Relaxed structures from a DFT study of Al(CH3CH(CH2)CH3)2Br adsorbed on Al-terminated Al3Ta(110)

They can include metastable forms and reference structures, such as a clean host or a free molecule. Learned potentials proposed many of the starting structures, and made any amorphous part.

A slab (Al89BrC8H18Ta24), relaxed in rev-vdW-DF2 with the first 64 atoms held:
140
Lattice="13.8361 0 0 -3.2695 13.4442 0 0 0 27.5" pbc="T T F"
Al 2.39 0.84 6
Al 9.308 0.84 6
Al 0.252 2.521 6
Al 7.17 2.521 6
Al 5.032 4.201 6
Al 11.95 4.201 6
Al 2.893 5.882 6
Al 9.811 5.882 6
Al 0.755 7.562 6
Al 7.673 7.562 6
Al -1.383 9.243 6
Al 5.535 9.243 6
Al 3.397 10.923 6
Al 10.315 10.923 6
Al 1.259 12.604 6
Al 8.177 12.604 6
Al 0 0 7.36
Ta 6.918 0 7.36
Al 4.78 1.681 7.36
Ta 11.698 1.681 7.36
Ta 2.642 3.361 7.36
Al 9.56 3.361 7.36
Al 0.503 5.042 7.36
Ta 7.421 5.042 7.36
Ta -1.635 6.722 7.36
Al 5.283 6.722 7.36
Ta 3.145 8.403 7.36
Al 10.063 8.403 7.36
Al 1.007 10.083 7.36
Ta 7.925 10.083 7.36
Ta -1.131 11.764 7.36
Al 5.787 11.764 7.36
Al 2.39 0.84 8.72
Al 9.308 0.84 8.72
Al 0.252 2.521 8.72
Al 7.17 2.521 8.72
Al 5.032 4.201 8.72
Al 11.95 4.201 8.72
Al 2.893 5.882 8.72
Al 9.811 5.882 8.72
Al 0.755 7.562 8.72
Al 7.673 7.562 8.72
Al -1.383 9.243 8.72
Al 5.535 9.243 8.72
Al 3.397 10.923 8.72
Al 10.315 10.923 8.72
Al 1.259 12.604 8.72
Al 8.177 12.604 8.72
Ta 0 0 10.079
Al 6.918 0 10.079
Ta 4.78 1.681 10.079
Al 11.698 1.681 10.079
Al 2.642 3.361 10.079
Ta 9.56 3.361 10.079
Ta 0.503 5.042 10.079
Al 7.421 5.042 10.079
Al -1.635 6.722 10.079
Ta 5.283 6.722 10.079
Al 3.145 8.403 10.079
Ta 10.063 8.403 10.079
Ta 1.007 10.083 10.079
Al 7.925 10.083 10.079
Al -1.131 11.764 10.079
Ta 5.787 11.764 10.079
Al 2.391 0.839 11.41
Al 9.305 0.835 11.414
Al 0.249 2.519 11.416
Al 7.168 2.52 11.415
Al 5.035 4.201 11.413
Al 11.952 4.202 11.415
Al 2.895 5.886 11.389
Al 9.812 5.882 11.413
Al 0.757 7.566 11.426
Al 7.675 7.56 11.409
Al -1.379 9.243 11.4
Al 5.529 9.241 11.379
Al 10.316 10.925 11.41
Al 1.263 12.604 11.391
Al 8.175 12.606 11.414
Al 3.393 10.919 11.489
Ta 6.898 0 12.785
Ta 11.693 1.681 12.792
Ta 2.638 3.358 12.789
Ta 7.429 5.037 12.787
Ta -1.633 6.736 12.789
Ta 3.161 8.378 12.832
Ta 7.928 10.085 12.783
Ta -1.131 11.767 12.788
Al 13.831 0.002 13.001
Al 4.777 1.694 12.993
Al 9.561 3.36 13.011
Al 0.502 5.054 13.021
Al 5.312 6.703 12.956
Al 10.06 8.407 12.997
Al 1.03 10.091 13.005
Al 5.754 11.752 13.03
Al 2.912 5.831 13.99
Al 7.695 7.547 14.047
Al 5.591 9.238 13.973
Al -1.411 9.259 14.023
Al 1.243 12.641 14.003
Al 8.169 12.607 14.048
Al 2.377 0.846 14.05
Al 9.297 0.834 14.051
Al 0.242 2.522 14.055
Al 7.169 2.502 14.053
Al 5.054 4.189 14.057
Al 11.952 4.209 14.055
Al 9.827 5.887 14.053
Al 0.708 7.565 14.135
Al 10.308 10.932 14.052
Al 3.4 10.961 14.338
Al 3.295 8.319 15.534
H 5.868 11.55 16.178
H 5.21 6.928 16.273
C 3.152 10.992 16.387
H 3.851 13.037 16.375
H 2.065 11.156 16.524
Br 1.046 7.922 16.654
C 4.645 7.685 16.858
H 3.367 10.096 17.009
C 3.942 12.149 17.034
H 5.374 8.497 17.058
C 5.427 11.808 17.156
H 5.999 12.653 17.573
H 5.574 10.943 17.825
H 3.351 6.391 18.016
H 5.641 5.407 18.092
C 4.214 7.06 18.198
H 2.299 12.813 18.312
C 3.357 12.522 18.4
C 5.344 6.208 18.787
H 2.935 8.731 18.823
H 3.905 13.364 18.852
H 6.234 6.829 18.981
H 3.414 11.668 19.095
C 3.777 8.131 19.201
H 4.612 8.819 19.414
H 5.042 5.741 19.737
H 3.463 7.679 20.154

A slab (Al89BrC8H18Ta24), relaxed in rev-vdW-DF2 with the first 64 atoms held:
140
Lattice="13.8361 0 0 -3.2695 13.4442 0 0 0 27.5" pbc="T T F"
Al 2.39 0.84 6
Al 9.308 0.84 6
Al 0.252 2.521 6
Al 7.17 2.521 6
Al 5.032 4.201 6
Al 11.95 4.201 6
Al 2.893 5.882 6
Al 9.811 5.882 6
Al 0.755 7.562 6
Al 7.673 7.562 6
Al -1.383 9.243 6
Al 5.535 9.243 6
Al 3.397 10.923 6
Al 10.315 10.923 6
Al 1.259 12.604 6
Al 8.177 12.604 6
Al 0 0 7.36
Ta 6.918 0 7.36
Al 4.78 1.681 7.36
Ta 11.698 1.681 7.36
Ta 2.642 3.361 7.36
Al 9.56 3.361 7.36
Al 0.503 5.042 7.36
Ta 7.421 5.042 7.36
Ta -1.635 6.722 7.36
Al 5.283 6.722 7.36
Ta 3.145 8.403 7.36
Al 10.063 8.403 7.36
Al 1.007 10.083 7.36
Ta 7.925 10.083 7.36
Ta -1.131 11.764 7.36
Al 5.787 11.764 7.36
Al 2.39 0.84 8.72
Al 9.308 0.84 8.72
Al 0.252 2.521 8.72
Al 7.17 2.521 8.72
Al 5.032 4.201 8.72
Al 11.95 4.201 8.72
Al 2.893 5.882 8.72
Al 9.811 5.882 8.72
Al 0.755 7.562 8.72
Al 7.673 7.562 8.72
Al -1.383 9.243 8.72
Al 5.535 9.243 8.72
Al 3.397 10.923 8.72
Al 10.315 10.923 8.72
Al 1.259 12.604 8.72
Al 8.177 12.604 8.72
Ta 0 0 10.079
Al 6.918 0 10.079
Ta 4.78 1.681 10.079
Al 11.698 1.681 10.079
Al 2.642 3.361 10.079
Ta 9.56 3.361 10.079
Ta 0.503 5.042 10.079
Al 7.421 5.042 10.079
Al -1.635 6.722 10.079
Ta 5.283 6.722 10.079
Al 3.145 8.403 10.079
Ta 10.063 8.403 10.079
Ta 1.007 10.083 10.079
Al 7.925 10.083 10.079
Al -1.131 11.764 10.079
Ta 5.787 11.764 10.079
Al 2.388 0.837 11.415
Al 9.307 0.846 11.397
Al 0.25 2.521 11.409
Al 7.175 2.526 11.427
Al 5.035 4.204 11.391
Al 11.947 4.206 11.396
Al 2.89 5.884 11.412
Al 0.755 7.561 11.411
Al 7.672 7.555 11.377
Al -1.386 9.24 11.415
Al 5.533 9.245 11.402
Al 3.398 10.925 11.414
Al 10.317 10.923 11.415
Al 1.258 12.607 11.415
Al 8.176 12.605 11.41
Al 9.808 5.879 11.496
Ta 6.933 0.008 12.787
Ta 11.7 1.68 12.786
Ta 2.638 3.356 12.788
Ta 7.395 5.056 12.848
Ta -1.625 6.706 12.775
Ta 3.138 8.411 12.783
Ta 7.924 10.082 12.784
Ta -1.131 11.759 12.792
Al 4.789 1.679 13.022
Al 9.566 3.394 13.024
Al 0.512 5.04 12.998
Al 5.251 6.743 12.958
Al 10.063 8.37 13.018
Al 1.006 10.088 13.01
Al 5.792 11.764 12.994
Al -3.268 13.438 13.002
Al 9.335 0.815 14.017
Al 0.258 2.509 14.049
Al 4.973 4.202 13.992
Al 11.983 4.189 14.013
Al 0.743 7.563 14.043
Al 7.657 7.611 13.967
Al 5.512 9.266 14.032
Al 2.393 0.831 14.054
Al 7.184 2.469 14.136
Al 2.874 5.901 14.056
Al -1.386 9.23 14.053
Al 3.398 10.941 14.054
Al 10.319 10.916 14.053
Al 1.267 12.608 14.056
Al 8.188 12.597 14.053
Al 9.894 5.925 14.37
Al 7.292 5.111 15.541
H 5.389 7.527 16.105
H -1.215 6.292 16.219
C 9.879 6.026 16.429
Br 7.684 2.811 16.623
H 11.145 4.255 16.572
H 10.037 7.104 16.635
H 7.731 8.148 16.815
H 8.918 5.823 16.947
H 5.369 5.117 17.1
C 10.968 5.194 17.147
C 6.241 5.803 17.09
C 5.746 7.256 17.123
C 12.29 5.96 17.215
C 6.872 8.219 17.504
H 6.532 9.267 17.493
H -0.747 5.341 17.654
H 3.715 6.775 17.767
H -1.664 6.86 17.843
H 6.791 5.572 18.023
C 4.549 7.428 18.065
H 4.184 8.468 18.064
H 9.605 4.177 18.524
H 7.245 7.991 18.516
C 10.528 4.774 18.554
H 11.305 4.174 19.052
H 4.83 7.166 19.098
H 10.338 5.666 19.173

A slab (Al89BrC8H18Ta24), relaxed in rev-vdW-DF2 with the first 64 atoms held:
140
Lattice="13.8361 0 0 -3.2695 13.4442 0 0 0 27.5" pbc="T T F"
Al 2.39 0.84 6
Al 9.308 0.84 6
Al 0.252 2.521 6
Al 7.17 2.521 6
Al 5.032 4.201 6
Al 11.95 4.201 6
Al 2.893 5.882 6
Al 9.811 5.882 6
Al 0.755 7.562 6
Al 7.673 7.562 6
Al -1.383 9.243 6
Al 5.535 9.243 6
Al 3.397 10.923 6
Al 10.315 10.923 6
Al 1.259 12.604 6
Al 8.177 12.604 6
Al 0 0 7.36
Ta 6.918 0 7.36
Al 4.78 1.681 7.36
Ta 11.698 1.681 7.36
Ta 2.642 3.361 7.36
Al 9.56 3.361 7.36
Al 0.503 5.042 7.36
Ta 7.421 5.042 7.36
Ta -1.635 6.722 7.36
Al 5.283 6.722 7.36
Ta 3.145 8.403 7.36
Al 10.063 8.403 7.36
Al 1.007 10.083 7.36
Ta 7.925 10.083 7.36
Ta -1.131 11.764 7.36
Al 5.787 11.764 7.36
Al 2.39 0.84 8.72
Al 9.308 0.84 8.72
Al 0.252 2.521 8.72
Al 7.17 2.521 8.72
Al 5.032 4.201 8.72
Al 11.95 4.201 8.72
Al 2.893 5.882 8.72
Al 9.811 5.882 8.72
Al 0.755 7.562 8.72
Al 7.673 7.562 8.72
Al -1.383 9.243 8.72
Al 5.535 9.243 8.72
Al 3.397 10.923 8.72
Al 10.315 10.923 8.72
Al 1.259 12.604 8.72
Al 8.177 12.604 8.72
Ta 0 0 10.079
Al 6.918 0 10.079
Ta 4.78 1.681 10.079
Al 11.698 1.681 10.079
Al 2.642 3.361 10.079
Ta 9.56 3.361 10.079
Ta 0.503 5.042 10.079
Al 7.421 5.042 10.079
Al -1.635 6.722 10.079
Ta 5.283 6.722 10.079
Al 3.145 8.403 10.079
Ta 10.063 8.403 10.079
Ta 1.007 10.083 10.079
Al 7.925 10.083 10.079
Al -1.131 11.764 10.079
Ta 5.787 11.764 10.079
Al 2.396 0.845 11.43
Al 9.309 0.84 11.411
Al 0.256 2.523 11.399
Al 7.17 2.524 11.399
Al 5.028 4.199 11.448
Al 11.948 4.203 11.413
Al 2.89 5.876 11.376
Al 9.811 5.88 11.414
Al 0.752 7.563 11.404
Al 7.67 7.559 11.417
Al -1.382 9.245 11.415
Al 5.538 9.243 11.417
Al 3.396 10.924 11.411
Al 10.316 10.929 11.416
Al 1.257 12.606 11.394
Al 8.178 12.603 11.416
Ta 11.699 1.679 12.794
Ta 2.632 3.375 12.842
Ta 7.422 5.027 12.793
Ta 12.193 6.728 12.783
Ta 3.144 8.404 12.785
Ta 7.927 10.081 12.793
Ta -1.115 11.776 12.787
Ta 3.652 13.442 12.786
Al 0.015 0.01 13.034
Al 4.778 1.683 12.989
Al 9.567 3.359 13.001
Al 0.474 5.052 12.965
Al 5.28 6.7 13.024
Al 10.063 8.407 13.011
Al 1.01 10.081 12.995
Al 5.79 11.759 13.003
Al 9.314 0.831 14.05
Al 0.232 2.541 14.018
Al 7.194 2.507 14.017
Al 2.861 5.93 13.958
Al 0.727 7.584 14.034
Al 1.28 12.577 14.018
Al 2.402 0.819 14.142
Al 11.939 4.215 14.054
Al 9.8 5.881 14.052
Al 7.669 7.556 14.058
Al 5.539 9.239 14.055
Al -1.384 9.263 14.054
Al 3.408 10.918 14.054
Al 10.327 10.931 14.055
Al 8.183 12.598 14.054
Al 5.068 4.188 14.203
Al 2.936 3.46 15.658
H 0.512 5.475 15.961
H 5.649 4.962 16.093
C 4.769 4.377 16.454
Br 3.097 1.009 16.582
H 6.059 1.88 16.583
H 4.105 5.196 16.796
H 7.27 3.159 16.927
H 2.535 6.594 16.933
H 0.842 3.09 16.954
C 1.566 3.926 17.042
C 0.79 5.252 17.015
C 6.394 2.619 17.331
H 12.682 4.338 17.418
C 1.627 6.423 17.536
H 1.053 7.363 17.523
C 5.28 3.601 17.691
H -1.099 6.091 17.742
C -0.521 5.154 17.803
H 2.026 3.788 18.042
H 4.442 3.019 18.115
H 6.732 2.059 18.217
H 6.598 5.187 18.397
H 1.944 6.236 18.576
C 5.753 4.583 18.769
H -0.318 4.944 18.866
H 4.948 5.274 19.06
H 6.088 4.05 19.672
